Relaxed crystal structures

PdS2 (Pbca), relaxed in r2SCAN+rVV10:
{"group": "Pbca", "cell": {"a": 5.479, "b": 5.562, "c": 7.511}, "sites": [["Pd", "4a", 0, 0, 0], ["S", "8c", 0.1049, 0.1104, 0.4175]]}

Si2Se (Pmmn), relaxed in r2SCAN+rVV10:
{"group": "Pmmn", "origin": 2, "cell": {"a": 5.516, "b": 3.883, "c": 6.195}, "sites": [["Si", "4f", 0.537, 0.25, 0.1054], ["Se", "2a", 0.25, 0.25, 0.3784]]}

Si2Se (P21212), relaxed in r2SCAN+rVV10:
{"group": "P2_12_12", "cell": {"a": 5.485, "b": 3.877, "c": 6.221}, "sites": [["Si", "4c", 0.2874, 0.0349, 0.1057], ["Se", "2a", 0, 0, 0.3771]]}

Sb8Te9 (R-3m), relaxed in r2SCAN+rVV10:
{"group": "R-3m", "cell": {"a": 4.293, "c": 103.94}, "sites": [["Sb", "6c", 0, 0, 0.1179], ["Sb", "6c", 0, 0, 0.174], ["Sb", "6c", 0, 0, 0.3523], ["Sb", "6c", 0, 0, 0.4133], ["Te", "3a", 0, 0, 0], ["Te", "6c", 0, 0, 0.0637], ["Te", "6c", 0, 0, 0.2343], ["Te", "6c", 0, 0, 0.2981], ["Te", "6c", 0, 0, 0.4676]]}

Sn3Te4 (R-3m), relaxed in r2SCAN+rVV10:
{"group": "R-3m", "cell": {"a": 4.266, "c": 42.544}, "sites": [["Sn", "3a", 0, 0, 0], ["Sn", "6c", 0, 0, 0.2417], ["Te", "6c", 0, 0, 0.1301], ["Te", "6c", 0, 0, 0.3764]]}
